Relaxed crystal structures

Mg3ZnN (Pm-3m), relaxed in r2SCAN+rVV10:
{"group": "Pm-3m", "cell": {"a": 4.239}, "sites": [["Mg", "3c", 0, 0.5, 0.5], ["Zn", "1a", 0, 0, 0], ["N", "1b", 0.5, 0.5, 0.5]]}

KZnN (I4/mmm), relaxed in r2SCAN+rVV10:
{"group": "I4/mmm", "cell": {"a": 9.638, "c": 5.663}, "sites": [["K", "8j", 0.1768, 0.5, 0], ["Zn", "8h", 0.138, 0.138, 0], ["N", "8i", 0.2688, 0, 0]]}

NaZnN (I4/mmm), relaxed in r2SCAN+rVV10:
{"group": "I4/mmm", "cell": {"a": 9.183, "c": 4.771}, "sites": [["Na", "8j", 0.1598, 0.5, 0], ["Zn", "8h", 0.1466, 0.1466, 0], ["N", "8i", 0.282, 0, 0]]}

K2Zn(N3)N (P4/mmm), relaxed in r2SCAN+rVV10:
{"group": "P4/mmm", "cell": {"a": 9.622, "c": 5.882}, "sites": [["K", "4m", 0.2901, 0, 0.5], ["K", "4n", 0.1921, 0.5, 0], ["Zn", "4j", 0.1426, 0.1426, 0], ["N", "4l", 0.2712, 0, 0], ["N", "4k", 0.3154, 0.3154, 0.5], ["N", "8r", 0.313, 0.313, 0.2998]]}

K2Zn(N3)N (C2/m), relaxed in r2SCAN+rVV10:
{"group": "C2/m", "cell": {"a": 12.389, "b": 14.346, "c": 5.727, "beta": 99.33}, "sites": [["K", "8j", 0.1362, 0.1594, 0.9518], ["K", "8j", 0.1921, 0.3704, 0.4946], ["Zn", "4g", 0, 0.3684, 0], ["Zn", "4i", 0.3493, 0, 0.0325], ["N", "4h", 0, 0.2032, 0.5], ["N", "4i", 0.1299, 0, 0.4418], ["N", "4i", 0.1296, 0, 0.6469], ["N", "4i", 0.1358, 0, 0.2384], ["N", "8j", 0.0818, 0.2033, 0.4206], ["N", "8j", 0.1447, 0.3713, 0.9693]]}

K2Zn(N3)N (Pbam), relaxed in r2SCAN+rVV10:
{"group": "Pbam", "cell": {"a": 11.891, "b": 15.595, "c": 5.565}, "sites": [["K", "4g", 0.0881, 0.0955, 0], ["K", "4g", 0.1791, 0.7872, 0], ["K", "4h", 0.1666, 0.3489, 0.5], ["K", "4h", 0.2166, 0.6024, 0.5], ["Zn", "4g", 0.0268, 0.6171, 0], ["Zn", "4g", 0.1611, 0.4812, 0], ["N", "4g", 0.1245, 0.3665, 0], ["N", "4g", 0.1792, 0.5989, 0], ["N", "4h", 0.0149, 0.7886, 0.5], ["N", "4h", 0.0756, 0.1809, 0.5], ["N", "4h", 0.1055, 0.7585, 0.5], ["N", "4h", 0.1216, 0.9494, 0.5], ["N", "8i", 0.1237, 0.9485, 0.2884]]}

K3Zn6N5 (P63/mmc), relaxed in r2SCAN+rVV10:
{"group": "P6_3/mmc", "cell": {"a": 9.078, "c": 9.116}, "sites": [["K", "6h", 0.1826, 0.3652, 0.75], ["Zn", "12k", 0.2363, 0.4726, 0.1044], ["N", "6h", 0.1584, 0.3168, 0.25], ["N", "4f", "1/3", "2/3", 0.9807]]}

K2Zn(N3)N (P2/m), relaxed in r2SCAN+rVV10:
{"group": "P2/m", "cell": {"a": 7.71, "b": 14.016, "c": 5.78, "beta": 118.28}, "sites": [["K", "4o", 0.3325, 0.141, 0.6388], ["K", "4o", 0.2569, 0.3515, 0.0627], ["Zn", "2m", 0.2623, 0, 0.0796], ["Zn", "2i", 0, 0.1378, 0], ["N", "4o", 0.2625, 0.1309, 0.0854], ["N", "2k", 0, 0.3006, 0.5], ["N", "4o", 0.1092, 0.2998, 0.4109], ["N", "2n", 0.2637, 0.5, 0.5512], ["N", "2n", 0.273, 0.5, 0.7599], ["N", "2n", 0.2558, 0.5, 0.3436]]}

K2Zn(N3)N (I4/m), relaxed in r2SCAN+rVV10:
{"group": "I4/m", "cell": {"a": 14.467, "c": 5.387}, "sites": [["K", "8h", 0.3466, 0.3152, 0], ["K", "8h", 0.3294, 0.047, 0], ["Zn", "8h", 0.0296, 0.1242, 0], ["N", "8h", 0.1526, 0.0938, 0], ["N", "8h", 0.4252, 0.8526, 0], ["N", "8h", 0.5066, 0.8577, 0], ["N", "8h", 0.344, 0.8468, 0]]}
